Relaxed structures from a DFT study of these cases:
- an O vacancy with added H and F near the interface of amorphous Al2O3 on amorphous InGaZnO4
- an O vacancy near the interface of amorphous Al2O3 on amorphous InGaZnO4

They can include metastable forms and reference structures, such as a clean host or a free molecule. Learned potentials proposed many of the starting structures, and made any amorphous part.

A periodic cell (Al52FGa20HIn20O157Zn20, charge +2), relaxed in r2SCAN:
271
Lattice="11 0 0 0 11 0 0 0 25.6374" pbc="T T T"
O 7.595 9.524 0.239
O 0.297 9.946 0.249
Ga 8.272 3.772 0.335
In 2.577 3.976 0.489
Zn 6.9 0.298 0.588
O 5.703 7.192 0.624
Zn 3.618 0.539 0.685
Ga 5.698 5.321 1.112
O 8.965 5.353 1.073
In 3.581 7.524 1.079
O 1.401 7.731 1.127
In 9.422 9.112 1.117
O 5.913 3.271 1.185
In 10.952 6.165 1.163
O 3.843 5.406 1.324
O 3.369 9.762 1.522
O 3.115 2.229 1.583
O 9.053 2.671 1.62
Zn 10.953 2.905 1.657
O 0.426 0.993 1.768
Zn 1.502 9.645 1.852
O 5.658 0.327 2.127
O 0.915 4.482 2.162
Ga 5.808 2.093 2.55
O 9.688 7.528 2.573
O 8.862 10.527 2.622
O 6.413 5.577 2.901
Zn 8.474 5.785 2.942
Ga 10.441 0.301 3.147
O 4.365 7.718 3.098
Ga 2.886 1.998 3.368
In 4.422 9.899 3.365
Zn 8.796 2.801 3.53
O 0.474 9.717 3.529
O 1.113 6.717 3.723
O 7.124 1.928 3.853
O 4.617 2.666 3.873
Ga 1.372 4.856 3.931
O 2.988 0.307 4.021
Zn 5.031 4.672 4.032
Ga 10.799 7.976 4.006
O 9.262 4.501 4.245
O 1.678 2.961 4.304
Zn 2.93 7.133 4.27
In 6.102 7.341 4.319
O 6.167 9.415 4.365
In 7.604 10.892 4.398
O 10.04 1.438 4.519
O 3.225 5.184 4.555
Zn 1.741 10.206 5.001
O 7.978 6.928 5.091
O 3.068 8.824 5.182
Ga 5.716 2.295 5.488
Zn 0.042 2.824 5.548
O 6.179 4.108 5.56
O 0.78 4.769 5.797
O 10.754 8.078 5.828
O 8.889 10.073 5.828
In 8.211 4.968 5.952
O 6.595 0.811 6.091
In 2.744 3.888 6.24
O 5.197 6.779 6.186
O 4.095 2.188 6.529
Zn 0.288 6.377 6.65
In 8.74 8.177 6.745
O 0.973 10.636 6.736
In 3.95 8.214 6.949
In 9.911 0.43 6.992
O 1.399 2.413 7.059
O 9.63 2.559 7.077
Zn 2.718 0.825 7.191
O 9.445 6.183 7.383
Zn 5.593 5.311 7.471
O 1.831 7.425 7.552
O 4.124 10.309 7.57
Ga 0.868 9.028 7.686
O 7.398 4.452 7.825
O 3.884 4.459 7.909
In 6.294 10.759 7.868
O 7.039 8.725 7.982
Ga 4.354 2.729 8.43
O 8.31 0.365 8.455
In 7.952 2.541 8.504
O 10.192 8.845 8.469
O 5.966 1.838 8.64
In 0.165 3.006 8.642
Zn 8.587 5.486 9.021
O 4.22 8.012 9.062
O 10.811 0.952 9.162
O 3.104 1.482 9.167
O 1.911 9.593 9.243
Ga 3.785 9.806 9.423
O 5.96 5.806 9.539
Zn 2.264 7.215 9.461
O 9.423 3.772 9.655
In 6.34 7.823 9.703
Zn 1.487 0.362 9.824
O 5.47 10.388 10.03
O 1.44 3.716 10.078
Ga 10.114 7.954 10.094
O 8.543 6.945 10.34
In 9.256 0.262 10.379
O 4.571 3.293 10.381
O 0.565 6.925 10.513
Zn 5.857 1.526 10.614
O 7.824 1.762 10.715
Ga 4.809 5.079 10.741
O 3.129 6.143 10.823
Ga 2.83 2.662 10.86
O 9.747 9.455 11.264
O 2.04 1.086 11.503
In 1.295 5.15 11.629
O 3.3 9.214 11.606
In 9.072 3.156 11.667
O 5.719 8.08 11.759
Zn 5.051 10.185 11.994
Ga 3.999 7.257 12.093
Zn 8.64 6.084 12.17
O 5.012 1.119 12.3
O 10.166 1.349 12.297
O 2.662 3.656 12.441
O 7.675 4.467 12.49
O 10.348 4.692 12.469
O 4.957 5.653 12.514
Ga 1.004 1.35 12.922
Ga 2.059 9.2 12.964
Ga 9.664 9.085 13.074
O 8.345 7.77 13.19
O 0.361 8.316 13.34
Ga 6.567 8.103 13.417
Zn 4.036 4.297 13.637
O 2.9 7.581 13.558
O 6.153 9.911 13.697
Ga 5.844 1.691 13.77
O 7.633 2.025 13.85
O 1.545 10.752 13.857
O 1.293 5.392 13.98
O 0.537 2.533 14.245
Al 7.373 3.971 14.169
Al 10.698 4.482 14.279
O 5.617 3.415 14.402
O 9.536 10.327 14.419
In 9.513 1.457 14.485
Al 0.62 6.989 14.462
O 10.068 6.226 14.842
O 9.156 3.686 14.886
O 5.434 7.745 14.91
O 7.209 5.628 15.029
Al 5.154 9.847 15.133
F 5.072 0.675 15.222
O 3.415 9.443 15.181
Al 3.478 7.54 15.32
O 3.999 5.711 15.463
O 2.799 3.55 15.649
Al 1.996 10.473 15.618
Al 2.018 5.193 15.717
O 1.749 7.02 15.83
Al 8.629 6.412 15.883
Al 1.232 2.549 16.007
Al 5.767 6.21 15.99
O 0.398 4.259 16.118
Al 9.691 9.72 16.099
O 2.19 1.071 16.236
O 8.757 8.197 16.176
O 0.468 9.769 16.339
O 10.438 1.849 16.495
Al 9.663 3.519 16.715
Al 4.014 4.073 16.841
O 5.676 9.624 16.794
O 8.273 10.548 16.829
H 4.862 1.908 17.016
O 5.644 4.706 17.117
O 8.77 5.092 17.136
Al 7.317 8.912 17.129
O 7.888 2.67 17.189
O 6.837 7.034 17.245
O 3.902 7.639 17.219
O 2.786 10.177 17.619
O 4.419 2.419 17.717
Al 7.235 4.23 17.693
O 2.606 5.115 17.668
Al 7.933 1.005 17.812
Al 4.266 9.253 17.823
O 1.505 2.624 18
Al 2.485 1.021 18.072
Al 0.979 9.607 18.082
Al 2.707 6.848 18.265
O 10.233 3.521 18.508
O 1.397 7.971 18.515
O 6.403 0.598 18.592
Al 1.128 4.307 18.607
Al 10.848 1.825 18.707
O 10.254 9.188 18.675
O 0.913 0.267 18.791
O 0.155 5.773 18.761
O 9.32 0.89 18.901
O 7.225 8.845 18.89
Al 7.294 7.008 19.061
Al 9.456 5.09 19.225
O 7.513 4.795 19.325
O 9.017 6.863 19.287
Al 10.74 7.48 19.252
Al 5.189 1.643 19.44
O 3.486 0.978 19.601
O 4.653 9.357 19.584
Al 9.421 10.33 19.759
O 3.474 6.743 19.858
Al 6.422 10.109 19.917
O 6.013 6.534 20.218
O 1.901 4.286 20.279
O 0.507 1.959 20.438
O 6.045 2.899 20.4
Al 4.872 7.826 20.741
O 7.977 10.51 20.707
Al 0.945 0.232 20.759
Al 6.207 4.746 20.751
O 2.13 9.875 20.784
O 5.532 0.477 20.868
O 9.836 4.769 20.935
Al 3.799 10.605 20.864
Al 2.967 5.531 21.026
O 0.177 7.503 20.967
O 10.466 10.373 21.129
Al 1.329 3.068 21.476
O 6.227 8.891 21.461
O 4.415 4.647 21.555
Al 6.642 1.741 21.835
Al 0.094 5.843 21.847
Al 1.697 8.234 21.775
O 3.616 8.266 21.972
O 1.866 6.313 22.149
O 8.302 2.415 22.25
Al 7.59 9.718 22.24
O 7.228 4.962 22.259
O 2.747 2.507 22.436
Al 8.902 4.274 22.393
O 1.015 0.535 22.542
O 0.479 4.033 22.645
O 3.859 10.984 22.695
Al 4.172 3.474 22.887
Al 10.618 10.294 22.928
O 6.937 0.189 23.046
O 9.067 9.134 23.029
O 5.653 2.546 23.082
O 9.795 6.011 23.076
Al 2.492 0.922 23.312
O 0.792 8.905 23.266
O 5.047 6.475 23.496
Al 4.149 7.927 23.62
Al 6.595 5.806 23.707
Al 5.308 10.862 23.726
Al 9.277 7.512 23.795
Al 8.751 1.809 23.882
O 10.016 0.585 24.196
O 9.338 3.607 24.2
O 7.579 7.217 24.201
O 5.361 9.157 24.241
Al 0.121 3.965 24.347
O 4.061 3.559 24.651
O 2.831 8.042 24.74
O 2.18 0.572 24.965
Al 5.726 2.738 24.988
Al 1.06 8.422 25.022
O 5.17 0.911 25.137
O 6.684 4.633 25.067
O 7.513 2.008 25.157
O 1.008 5.193 25.207
O 10.273 7.709 25.246
Al 6.566 8.271 25.224
O 0.593 2.606 25.358
Al 0.483 0.774 25.537

A periodic cell (Al52FGa20HIn20O157Zn20, charge +2), relaxed in HSE06:
271
Lattice="11 0 0 0 11 0 0 0 25.6374" pbc="T T T"
O 7.608 9.524 0.23
O 0.29 9.949 0.233
Ga 8.275 3.786 0.321
Zn 6.913 0.309 0.519
In 2.592 3.972 0.483
Zn 3.643 0.55 0.634
O 5.695 7.217 0.627
Ga 5.693 5.338 1.11
O 8.979 5.352 1.074
In 3.567 7.521 1.08
O 1.392 7.73 1.128
In 9.421 9.09 1.122
O 5.944 3.279 1.178
In 10.963 6.154 1.17
O 3.841 5.415 1.304
O 3.374 9.759 1.468
O 3.118 2.226 1.564
O 9.033 2.676 1.605
Zn 10.939 2.886 1.623
O 0.429 0.976 1.736
Zn 1.509 9.659 1.829
O 5.635 0.351 2.027
O 0.902 4.455 2.168
Ga 5.823 2.084 2.53
O 9.702 7.518 2.58
O 8.874 10.473 2.648
O 6.368 5.599 2.913
Zn 8.448 5.784 2.933
Ga 10.445 0.28 3.111
O 4.319 7.75 3.121
In 4.489 9.918 3.245
Ga 2.907 1.949 3.343
Zn 8.762 2.771 3.516
O 0.489 9.701 3.524
O 1.107 6.669 3.735
O 7.097 1.847 3.87
O 4.626 2.618 3.857
Ga 1.368 4.8 3.931
O 3.031 0.241 3.968
Ga 10.827 7.957 4.004
Zn 5.021 4.633 4.052
O 9.148 4.484 4.242
O 1.706 2.889 4.3
Zn 2.916 7.096 4.308
In 6.056 7.358 4.338
O 6.193 9.427 4.284
O 10.015 1.439 4.436
In 7.658 10.863 4.472
O 3.204 5.128 4.571
Zn 1.777 10.176 4.978
O 7.914 6.918 5.112
O 2.977 8.729 5.313
Ga 5.714 2.209 5.48
Zn 0.037 2.692 5.55
O 6.146 4.031 5.571
O 0.736 4.655 5.757
O 10.743 8.011 5.837
In 8.125 4.953 5.939
O 8.896 10.027 5.903
O 6.614 0.767 6.175
In 2.716 3.783 6.214
O 5.162 6.734 6.183
O 4.076 2.063 6.502
Zn 0.235 6.249 6.633
O 0.97 10.548 6.735
In 8.695 8.11 6.762
In 3.907 8.123 7.016
O 1.378 2.344 7.062
O 9.613 2.398 7.107
In 9.902 0.274 7.176
Zn 2.693 0.692 7.217
O 9.39 6.115 7.356
Zn 5.551 5.251 7.474
Ga 0.825 8.846 7.536
O 1.767 7.233 7.553
O 4.147 10.202 7.695
O 7.364 4.384 7.83
O 3.878 4.329 7.874
O 7.004 8.612 7.989
In 6.29 10.659 7.951
Ga 4.329 2.595 8.373
O 10.166 8.789 8.423
In 7.927 2.469 8.475
O 8.265 0.301 8.583
In 0.129 2.914 8.626
O 5.941 1.756 8.729
Zn 8.564 5.44 9.015
O 3.058 1.384 9.115
O 4.135 7.842 9.089
O 1.874 9.386 9.145
O 10.769 0.875 9.182
Zn 2.187 7.181 9.5
Ga 3.759 9.633 9.532
O 9.408 3.718 9.636
O 5.902 5.749 9.589
Zn 1.383 0.076 9.781
In 6.246 7.797 9.758
O 1.409 3.698 10.021
Ga 10.063 7.944 10.072
O 5.587 10.012 10.068
O 8.514 6.905 10.347
O 4.43 3.206 10.362
In 9.238 0.306 10.498
O 0.486 6.872 10.501
Zn 5.879 1.773 10.711
Ga 2.694 2.481 10.703
Ga 4.696 4.976 10.681
O 7.817 1.804 10.784
O 3.066 6.064 10.923
O 9.74 9.456 11.261
O 1.862 0.937 11.363
O 3.292 9.493 11.481
In 1.204 5.096 11.573
In 9.076 3.201 11.675
O 5.652 7.751 11.901
Zn 5.049 10.262 11.965
Zn 8.597 6.088 12.196
O 5.075 1.195 12.339
O 10.188 1.457 12.325
Ga 4.047 6.885 12.34
O 2.39 3.184 12.462
O 10.332 4.696 12.477
O 7.654 4.444 12.571
O 4.766 5.19 12.566
Ga 1.2 1.585 12.9
Ga 2.123 9.343 12.876
Ga 9.74 9.093 13.081
O 8.377 7.81 13.193
O 0.459 8.383 13.291
Ga 6.608 8.166 13.419
O 2.985 7.743 13.522
O 6.133 9.962 13.63
Zn 3.71 3.982 13.665
O 1.397 5.405 13.826
O 1.659 10.874 13.834
Ga 5.917 1.597 13.855
O 7.65 2.067 14.004
O 0.531 2.587 14.302
Al 7.444 3.962 14.266
Al 10.8 4.508 14.287
Al 0.74 6.989 14.35
O 9.565 10.335 14.43
In 9.616 1.481 14.461
O 5.504 3.235 14.724
O 10.158 6.275 14.766
O 9.216 3.761 14.901
O 7.216 5.641 15.039
O 5.555 7.881 14.974
Al 5.197 9.791 15.135
F 5.096 0.608 15.231
O 3.448 9.498 15.227
O 4.025 5.916 15.391
Al 3.458 7.644 15.35
O 2.946 3.604 15.602
Al 2.032 10.566 15.595
Al 8.71 6.422 15.794
O 1.769 7.076 15.755
Al 2.268 5.283 15.903
Al 1.25 2.631 16.043
Al 5.731 6.206 16.011
O 0.492 4.333 16.086
Al 9.732 9.718 16.12
O 2.208 1.167 16.202
O 8.753 8.194 16.179
O 0.512 9.849 16.329
Al 4.578 3.336 16.358
O 10.417 1.901 16.513
Al 9.719 3.602 16.715
O 8.321 10.564 16.844
O 5.71 9.731 16.851
O 5.678 4.595 17.009
O 8.823 5.182 17.113
Al 7.324 8.862 17.148
O 7.954 2.767 17.179
O 3.879 7.732 17.244
O 6.763 7.025 17.29
H 6.085 0.195 17.649
O 2.84 10.307 17.63
Al 8.15 1.107 17.72
O 4.37 2.198 17.713
Al 7.282 4.329 17.657
O 2.453 5.318 17.702
Al 4.253 9.315 17.842
Al 2.672 1.204 18.022
O 1.525 2.72 17.979
Al 1.029 9.725 18.075
Al 2.699 6.943 18.31
O 6.485 0.679 18.409
O 10.27 3.607 18.499
O 1.402 8.083 18.531
Al 1.149 4.433 18.591
O 10.26 9.274 18.626
Al 10.933 1.916 18.724
O 0.96 0.359 18.794
O 0.124 5.867 18.812
O 9.377 0.987 18.936
O 7.18 8.839 18.893
Al 7.276 6.989 19.085
Al 9.478 5.183 19.232
O 7.504 4.907 19.292
O 9.005 6.951 19.307
Al 10.738 7.574 19.255
Al 5.126 1.751 19.354
O 4.666 9.406 19.603
O 3.458 1.055 19.698
Al 9.478 10.406 19.745
O 3.474 6.826 19.898
Al 6.44 10.027 20.005
O 6.056 2.953 20.338
O 1.893 4.357 20.284
O 6.001 6.572 20.266
O 0.528 2.021 20.454
Al 0.997 0.29 20.727
O 5.623 0.529 20.728
O 8.018 10.484 20.672
Al 6.19 4.786 20.751
Al 4.851 7.851 20.771
O 2.153 9.901 20.781
Al 3.805 10.664 20.832
O 9.824 4.819 20.933
Al 2.965 5.579 21.025
O 0.177 7.571 20.973
O 10.509 10.427 21.113
Al 1.345 3.135 21.472
O 6.239 8.925 21.497
O 4.412 4.687 21.556
Al 6.651 1.797 21.777
Al 0.091 5.896 21.826
Al 1.707 8.278 21.77
O 3.623 8.309 22.005
O 1.86 6.363 22.142
O 8.309 2.454 22.22
Al 7.642 9.75 22.24
O 7.226 4.987 22.255
Al 8.911 4.32 22.387
O 1.056 0.56 22.52
O 2.744 2.568 22.455
O 3.914 0.063 22.634
O 0.474 4.082 22.637
Al 4.182 3.512 22.883
Al 10.664 10.33 22.904
O 6.952 0.222 22.992
O 5.664 2.583 23.039
O 9.101 9.162 23.025
O 9.795 6.047 23.064
Al 2.523 0.962 23.285
O 0.81 8.936 23.271
O 5.062 6.514 23.508
Al 4.148 7.952 23.64
Al 6.604 5.832 23.704
Al 5.335 10.887 23.68
Al 8.769 1.844 23.843
Al 9.287 7.541 23.793
O 10.032 0.614 24.154
O 9.345 3.634 24.184
O 7.586 7.245 24.194
O 5.361 9.194 24.241
Al 0.131 3.974 24.335
O 4.087 3.58 24.647
O 2.828 8.038 24.753
O 2.195 0.581 24.929
Al 5.748 2.759 24.96
Al 1.056 8.431 25.02
O 5.188 0.94 25.079
O 7.527 2.03 25.114
O 6.69 4.661 25.067
O 1.02 5.175 25.228
O 10.277 7.712 25.247
Al 6.559 8.286 25.214
O 0.591 2.603 25.335
Al 0.496 0.774 25.502

A periodic cell (Al52FGa20HIn20O157Zn20, charge +2), relaxed in HSE06:
271
Lattice="11 0 0 0 11 0 0 0 25.6374" pbc="T T T"
O 7.589 9.511 0.238
O 0.278 9.938 0.231
Ga 8.277 3.776 0.307
Zn 6.869 0.283 0.547
In 2.591 3.982 0.478
O 5.693 7.204 0.61
Zn 3.616 0.553 0.665
O 8.978 5.355 1.038
Ga 5.689 5.333 1.096
In 10.958 6.157 1.14
In 3.579 7.537 1.066
O 1.397 7.725 1.112
In 9.412 9.101 1.108
O 5.901 3.277 1.174
O 3.838 5.423 1.3
O 3.359 9.767 1.51
O 3.091 2.241 1.579
O 9.045 2.698 1.609
Zn 10.954 2.898 1.62
O 0.41 0.979 1.735
Zn 1.491 9.653 1.824
O 5.621 0.349 2.08
O 0.897 4.483 2.168
Ga 5.815 2.096 2.535
O 9.696 7.524 2.554
O 8.87 10.493 2.643
O 6.396 5.607 2.89
Zn 8.461 5.777 2.89
Ga 10.438 0.3 3.122
O 4.36 7.745 3.09
In 4.43 9.92 3.324
Ga 2.899 1.995 3.364
Zn 8.787 2.801 3.52
O 0.479 9.72 3.516
O 1.122 6.718 3.729
O 7.117 1.904 3.846
O 4.628 2.661 3.861
Ga 1.377 4.856 3.925
O 2.998 0.301 4.012
Zn 5.032 4.671 4.026
Ga 10.808 7.976 3.98
O 9.196 4.521 4.231
O 1.705 2.962 4.311
Zn 2.938 7.136 4.268
In 6.091 7.377 4.307
O 6.176 9.445 4.311
In 7.626 10.895 4.423
O 10.049 1.467 4.463
O 3.226 5.181 4.557
Zn 1.745 10.187 4.989
O 7.941 6.972 5.118
O 3.064 8.812 5.206
Ga 5.717 2.29 5.481
Zn 0.06 2.783 5.551
O 6.168 4.107 5.56
O 0.776 4.76 5.783
O 10.737 8.08 5.799
In 8.187 5.018 5.928
O 8.886 10.1 5.878
O 6.604 0.818 6.104
In 2.737 3.877 6.225
O 5.197 6.804 6.171
O 4.097 2.182 6.521
Zn 0.289 6.386 6.617
In 8.748 8.187 6.742
O 0.979 10.63 6.745
In 3.956 8.22 6.953
In 9.921 0.386 7.085
O 1.406 2.417 7.066
O 9.662 2.492 7.111
Zn 2.725 0.825 7.192
Zn 5.59 5.292 7.425
O 9.445 6.205 7.363
O 1.833 7.436 7.556
O 4.157 10.311 7.561
Ga 0.887 9.033 7.701
O 7.433 4.448 7.795
O 3.884 4.442 7.879
In 6.311 10.78 7.883
O 7.071 8.753 8.015
Ga 4.351 2.721 8.417
O 8.307 0.377 8.514
In 7.968 2.548 8.496
O 10.212 8.848 8.477
O 5.986 1.871 8.636
In 0.177 2.968 8.654
Zn 8.629 5.478 8.996
O 4.252 8.039 9.058
O 10.814 0.931 9.223
O 3.09 1.49 9.165
O 1.947 9.599 9.247
Ga 3.817 9.83 9.4
O 5.952 5.8 9.488
Zn 2.256 7.254 9.467
O 9.429 3.752 9.656
In 6.361 7.791 9.678
Zn 1.503 0.347 9.869
O 5.447 10.473 10.04
O 1.419 3.741 10.07
Ga 10.107 7.961 10.106
In 9.241 0.273 10.432
O 4.551 3.302 10.356
O 8.564 6.913 10.351
O 0.565 6.942 10.524
Zn 5.866 1.57 10.618
Ga 4.784 5.091 10.68
O 7.838 1.775 10.768
Ga 2.808 2.695 10.848
O 3.141 6.174 10.802
O 9.749 9.46 11.284
O 2.017 1.14 11.526
In 1.287 5.179 11.622
O 3.313 9.235 11.627
In 9.104 3.176 11.672
O 5.756 8.099 11.717
Ga 4.036 7.294 12.046
Zn 5.033 10.238 11.989
Zn 8.65 6.059 12.212
O 5.024 1.183 12.321
O 10.141 1.364 12.364
O 2.676 3.731 12.393
O 5.008 5.672 12.44
O 10.37 4.693 12.49
O 7.689 4.419 12.559
Ga 0.995 1.325 12.965
Ga 2.091 9.177 13.005
Ga 9.705 9.068 13.096
O 8.364 7.771 13.188
Ga 6.596 8.139 13.377
O 0.391 8.29 13.367
O 2.951 7.562 13.523
Zn 3.961 4.491 13.587
O 6.145 9.932 13.667
Ga 5.817 1.66 13.825
O 1.553 10.733 13.872
O 7.563 2.063 14.023
O 1.345 5.37 14.015
Al 7.441 3.957 14.249
O 0.576 2.537 14.262
Al 10.774 4.455 14.311
O 9.538 10.326 14.425
In 9.507 1.461 14.525
Al 0.652 6.945 14.486
O 5.473 3.358 14.629
O 9.201 3.677 14.897
O 10.091 6.208 14.858
O 5.488 7.784 14.896
O 7.218 5.613 15.036
Al 5.171 9.762 15.117
F 5.046 0.612 15.216
O 3.419 9.422 15.151
Al 3.485 7.529 15.291
O 4.042 5.738 15.352
Al 2.009 10.449 15.645
O 2.861 3.529 15.678
O 1.791 7.048 15.813
Al 2.141 5.19 15.868
Al 8.647 6.4 15.888
Al 1.263 2.557 16.032
Al 5.763 6.217 16.009
O 0.428 4.237 16.133
Al 9.694 9.705 16.104
O 2.199 1.062 16.235
Al 4.538 3.567 16.22
O 8.751 8.186 16.174
O 0.464 9.764 16.345
O 10.437 1.836 16.485
Al 9.704 3.519 16.736
O 5.683 9.626 16.791
O 8.291 10.535 16.838
H 5.064 1.448 17.03
O 5.69 4.649 17.029
O 8.788 5.087 17.137
Al 7.321 8.9 17.14
O 7.917 2.665 17.2
O 3.928 7.627 17.2
O 6.835 7.017 17.25
O 4.707 2.217 17.496
O 2.777 10.15 17.584
Al 7.261 4.23 17.688
O 2.424 5.239 17.679
Al 7.99 1.001 17.818
Al 4.27 9.24 17.813
O 1.508 2.614 18.004
Al 2.464 0.998 18.061
Al 0.964 9.594 18.085
Al 2.705 6.867 18.262
O 10.24 3.517 18.52
O 1.386 7.974 18.538
O 6.479 0.56 18.605
Al 1.131 4.352 18.586
Al 10.879 1.838 18.733
O 10.243 9.18 18.673
O 0.924 0.252 18.799
O 0.091 5.774 18.818
O 9.36 0.89 18.915
O 7.202 8.821 18.889
Al 7.278 6.991 19.072
Al 9.444 5.098 19.25
O 7.494 4.814 19.315
O 8.991 6.872 19.323
Al 10.721 7.476 19.273
Al 5.253 1.633 19.381
O 3.546 0.995 19.512
O 4.65 9.37 19.571
Al 9.439 10.328 19.762
O 3.479 6.771 19.859
Al 6.435 10.098 19.912
O 6.002 6.536 20.235
O 1.893 4.298 20.273
O 6.05 2.902 20.372
O 0.536 1.946 20.451
Al 6.188 4.749 20.748
Al 4.858 7.835 20.735
O 7.994 10.483 20.698
Al 0.949 0.224 20.777
O 5.544 0.488 20.844
O 2.156 9.902 20.781
Al 3.819 10.637 20.826
O 9.815 4.754 20.952
Al 2.965 5.54 21.001
O 0.167 7.512 20.985
O 10.477 10.357 21.132
Al 1.34 3.086 21.464
O 4.405 4.647 21.549
O 6.213 8.907 21.455
Al 6.633 1.753 21.816
Al 0.09 5.836 21.837
Al 1.699 8.225 21.773
O 3.608 8.263 21.974
O 1.863 6.313 22.13
O 8.289 2.417 22.24
Al 7.589 9.715 22.231
O 7.211 4.958 22.258
O 2.741 2.501 22.43
Al 8.883 4.273 22.397
O 1.006 0.517 22.556
O 0.491 4.04 22.637
O 3.865 0.002 22.663
Al 4.164 3.471 22.875
Al 10.614 10.28 22.929
O 6.941 0.194 23.027
O 9.061 9.129 23.026
O 5.647 2.549 23.065
O 9.796 6.004 23.077
Al 2.49 0.914 23.299
O 0.79 8.896 23.264
O 5.047 6.488 23.505
Al 4.146 7.935 23.615
Al 6.588 5.81 23.701
Al 5.308 10.87 23.689
Al 9.278 7.506 23.786
Al 8.736 1.801 23.863
O 9.997 0.576 24.18
O 9.334 3.601 24.182
O 7.578 7.216 24.189
O 5.361 9.169 24.225
Al 0.12 3.954 24.329
O 4.061 3.56 24.638
O 2.831 8.048 24.739
O 2.176 0.567 24.951
Al 5.724 2.741 24.973
Al 1.055 8.42 25.014
O 5.166 0.913 25.103
O 7.506 2.015 25.141
O 6.682 4.642 25.066
O 1.012 5.16 25.212
O 10.27 7.705 25.238
Al 6.56 8.27 25.201
O 0.574 2.59 25.331
Al 0.473 0.766 25.507
